Relaxed surfaces of CaGe (Cmcm)

Miller indices refer to the conventional cell with roughly a = 4.6 Å, b = 10.8 Å, c = 4.0 Å. A slab's termination, or an adsorbate's site, needn't be the most stable one. Unless it was free, the lattice is the bulk crystal's, which may come from another functional.

A (111) slab (10 Ca and 10 Ge atoms), relaxed in r2SCAN:
20
Lattice="5.8529 0 0 1.7755 5.8036 0 0 0 27.6249" pbc="T T F"
Ge 5.671 0.159 7.603
Ca 1.301 2.896 7.648
Ca 4.478 5.221 8.272
Ge 4.26 2.083 8.473
Ge 5.655 3.045 10.412
Ca 7.21 5.763 10.584
Ca 2.719 2.194 11.197
Ge 4.246 4.922 11.434
Ge 3.937 0.054 13.321
Ca 5.42 2.763 13.483
Ca 2.735 4.989 14.142
Ge 2.442 1.894 14.304
Ge 3.909 2.83 16.191
Ca 5.436 5.558 16.428
Ca 0.945 1.989 17.04
Ge 2.5 4.707 17.213
Ge 3.895 5.669 19.152
Ca 3.676 2.531 19.353
Ge 0.708 1.789 20.021
Ca 6.853 4.856 19.977

A (221) slab (14 Ca and 14 Ge atoms), relaxed in r2SCAN:
28
Lattice="5.8529 0 0 1.7755 9.0462 0 0 0 27.9542" pbc="T T F"
Ca 1.24 0.289 7.665
Ge 1.568 6.911 8.361
Ge 5.982 9.021 8.57
Ca 4.479 6.452 9.245
Ca 1.336 4.164 9.403
Ge 5.667 1.534 10.015
Ge 4.242 3.635 10.388
Ca 2.729 0.976 11.099
Ca 7.224 7.721 11.244
Ge 5.693 5.071 11.979
Ge 4.262 7.16 12.33
Ca 2.733 4.533 12.971
Ca 5.42 2.213 13.051
Ge 5.722 8.643 13.821
Ge 2.432 1.653 14.133
Ca 2.735 8.083 14.903
Ca 5.422 5.763 14.983
Ge 3.893 3.136 15.624
Ge 2.462 5.225 15.975
Ca 0.931 2.575 16.71
Ca 3.65 0.273 16.855
Ge 3.912 6.661 17.566
Ge 2.487 8.762 17.939
Ca 6.818 6.132 18.551
Ca 3.676 3.844 18.709
Ge 2.172 1.275 19.385
Ge 0.734 3.385 19.593
Ca 5.139 0.961 20.289

A (110) slab (8 Ca and 8 Ge atoms), relaxed in r2SCAN:
16
Lattice="4.0063 0 0 0 5.8529 0 0 0 30.6724" pbc="T T F"
Ca 1.002 4.562 7.691
Ge 1.002 1.637 8.641
Ge 3.005 0.168 9.353
Ca 3.005 3.131 10.553
Ca 1.002 0.425 11.694
Ge 1.002 3.419 12.934
Ge 3.005 1.916 13.551
Ca 3.005 4.909 14.764
Ca 1.002 2.193 15.909
Ge 1.002 5.186 17.122
Ge 3.005 3.683 17.738
Ca 3.005 0.825 18.978
Ca 1.002 3.971 20.119
Ge 1.002 1.081 21.319
Ge 3.005 5.465 22.032
Ca 3.005 2.54 22.982

A (112) slab (14 Ca and 14 Ge atoms), relaxed in r2SCAN:
28
Lattice="5.8529 0 0 -2.3018 9.3047 0 0 0 27.1833" pbc="T T F"
Ca -0.935 9.07 7.552
Ge 2.024 8.05 7.993
Ge 1.536 2.649 8.371
Ca 4.448 1.722 8.751
Ca 2.986 5.298 8.992
Ge 0.14 4.185 9.769
Ge 3.351 8.352 10.109
Ca 0.407 7.255 10.532
Ca 1.367 1.548 11.167
Ge 4.278 0.499 11.684
Ge 1.579 4.603 11.849
Ca 4.483 3.518 12.396
Ca 3.118 7.125 12.912
Ge 0.139 6.063 13.399
Ge -0.139 0.836 13.784
Ca 0.433 9.079 14.271
Ca 1.37 3.382 14.787
Ge 4.273 2.297 15.334
Ge 1.575 6.401 15.499
Ca 4.486 5.352 16.016
Ca 3.144 8.95 16.651
Ge 0.201 7.852 17.074
Ge -0.14 2.715 17.415
Ca 2.867 1.602 18.191
Ca 1.405 5.178 18.432
Ge 4.317 4.251 18.813
Ge 1.527 8.155 19.19
Ca -1.367 7.135 19.631

A (331) slab (16 Ca and 16 Ge atoms), relaxed in r2SCAN:
32
Lattice="5.8529 0 0 1.7755 12.7313 0 0 0 26.4932" pbc="T T F"
Ca 1.232 0.423 7.732
Ge 4.198 0.259 8.626
Ge 1.548 10.86 8.744
Ca 1.281 4.445 8.987
Ca 4.474 10.538 9.701
Ge 5.62 2.021 9.851
Ge 4.218 4.198 9.85
Ca 1.352 8.345 10.244
Ca 2.726 1.625 10.997
Ge 5.719 5.832 11.206
Ge 4.257 7.939 11.287
Ca 7.216 12.088 11.48
Ca 2.736 5.439 12.358
Ge 5.705 9.604 12.634
Ge 4.242 11.697 12.625
Ca 5.416 3.165 12.744
Ca 2.738 9.193 13.749
Ge 3.913 0.661 13.868
Ge 2.449 2.754 13.859
Ca 5.419 6.92 14.135
Ca 0.939 0.27 15.013
Ge 3.898 4.419 15.206
Ge 2.436 6.526 15.287
Ca 5.428 10.734 15.496
Ca 0.95 4.014 16.25
Ge 3.937 8.16 16.643
Ge 2.535 10.337 16.642
Ca 3.681 1.82 16.793
Ca 6.874 7.914 17.506
Ge 0.754 1.499 17.749
Ge 3.957 12.099 17.867
Ca 6.923 11.935 18.762

A (350) slab (18 Ca and 18 Ge atoms), relaxed in r2SCAN:
36
Lattice="4.0063 0 0 0 19.785 0 0 0 26.9923" pbc="T T F"
Ca 1.002 18.543 7.742
Ge 1.002 1.728 7.986
Ca 1.002 12.899 9.02
Ge 3.005 0.52 9.072
Ca 3.005 3.71 9.276
Ge 1.002 15.926 9.291
Ca 1.002 7.383 9.98
Ge 3.005 14.678 10.323
Ge 1.002 10.389 10.65
Ca 3.005 17.804 10.821
Ca 1.002 1.4 11.199
Ge 1.002 4.64 11.524
Ge 3.005 9.091 11.567
Ca 3.005 12.187 12.213
Ge 3.005 3.311 12.522
Ca 1.002 15.447 12.556
Ge 1.002 18.655 13.028
Ca 3.005 6.455 13.13
Ca 1.002 9.77 13.862
Ge 3.005 17.354 13.964
Ca 3.005 0.778 14.436
Ge 1.002 12.914 14.47
Ca 1.002 4.038 14.779
Ge 1.002 7.133 15.426
Ge 3.005 11.584 15.468
Ca 3.005 14.824 15.794
Ca 1.002 18.206 16.171
Ge 3.005 5.835 16.342
Ge 1.002 1.546 16.67
Ca 3.005 8.842 17.012
Ge 3.005 0.298 17.701
Ca 1.002 12.514 17.717
Ge 1.002 15.705 17.92
Ca 3.005 3.326 17.972
Ge 3.005 14.497 19.007
Ca 3.005 17.467 19.25

A (150) slab (14 Ca and 14 Ge atoms), relaxed in r2SCAN:
28
Lattice="4.0063 0 0 0 12.608 0 0 0 28.1913" pbc="T T F"
Ge 1.002 10.721 7.613
Ca 3.005 0.382 7.964
Ca 1.002 7.837 8.539
Ge 3.005 10.09 9.089
Ge 1.002 2.187 9.499
Ca 3.005 4.503 9.768
Ca 1.002 11.79 10.634
Ge 3.005 1.509 10.968
Ge 1.002 6.29 11.301
Ca 3.005 8.619 11.757
Ca 1.002 3.288 12.52
Ge 3.005 5.599 12.827
Ge 1.002 10.4 13.373
Ca 3.005 0.158 13.793
Ca 1.002 7.351 14.398
Ge 3.005 9.717 14.819
Ge 1.002 1.91 15.364
Ca 3.005 4.222 15.672
Ca 1.002 11.499 16.435
Ge 3.005 1.22 16.89
Ge 1.002 6.001 17.223
Ca 3.005 8.328 17.557
Ca 1.002 3.006 18.423
Ge 3.005 5.323 18.692
Ge 1.002 10.027 19.102
Ca 3.005 12.281 19.652
Ca 1.002 7.128 20.227
Ge 3.005 9.397 20.578

A (310) slab (14 Ca and 14 Ge atoms), relaxed in r2SCAN:
28
Lattice="4.0063 0 0 0 16.3322 0 0 0 25.1436" pbc="T T F"
Ca 1.002 14.942 7.797
Ge 1.002 11.858 8.02
Ge 3.005 10.386 8.203
Ca 3.005 7.265 8.455
Ca 1.002 4.062 8.93
Ge 1.002 1.099 9.508
Ge 3.005 15.847 9.816
Ca 3.005 12.835 10.182
Ca 1.002 9.872 10.494
Ge 1.002 6.768 10.77
Ge 3.005 5.131 10.992
Ca 3.005 2.086 11.7
Ca 1.002 15.537 12.154
Ge 1.002 12.43 12.48
Ge 3.005 10.831 12.664
Ca 3.005 7.724 12.989
Ca 1.002 4.843 13.444
Ge 1.002 1.798 14.151
Ge 3.005 0.16 14.374
Ca 3.005 13.389 14.65
Ca 1.002 10.426 14.961
Ge 1.002 7.414 15.327
Ge 3.005 5.83 15.635
Ca 3.005 2.866 16.214
Ca 1.002 15.996 16.689
Ge 1.002 12.875 16.941
Ge 3.005 11.403 17.124
Ca 3.005 8.319 17.347

A (120) slab (14 Ca and 14 Ge atoms), relaxed in r2SCAN:
28
Lattice="4.0063 0 0 0 14.1202 0 0 0 27.0479" pbc="T T F"
Ge 1.002 1.943 7.815
Ca 1.002 13.082 7.761
Ge 3.005 0.811 8.968
Ca 3.005 3.979 8.967
Ca 1.002 7.558 9.237
Ge 1.002 10.62 9.523
Ge 3.005 9.427 10.581
Ca 3.005 12.577 10.882
Ca 1.002 1.844 11.047
Ge 1.002 5.07 11.146
Ge 3.005 3.853 12.275
Ca 3.005 7.016 12.544
Ca 1.002 10.332 12.747
Ge 1.002 13.568 13.02
Ge 3.005 12.328 14.028
Ca 3.005 1.444 14.3
Ca 1.002 4.759 14.504
Ge 1.002 7.923 14.773
Ge 3.005 6.706 15.902
Ca 3.005 9.932 16.001
Ca 1.002 13.319 16.166
Ge 1.002 2.349 16.467
Ge 3.005 1.156 17.525
Ca 3.005 4.217 17.811
Ca 1.002 7.797 18.081
Ge 1.002 10.964 18.08
Ge 3.005 9.833 19.233
Ca 3.005 12.814 19.287
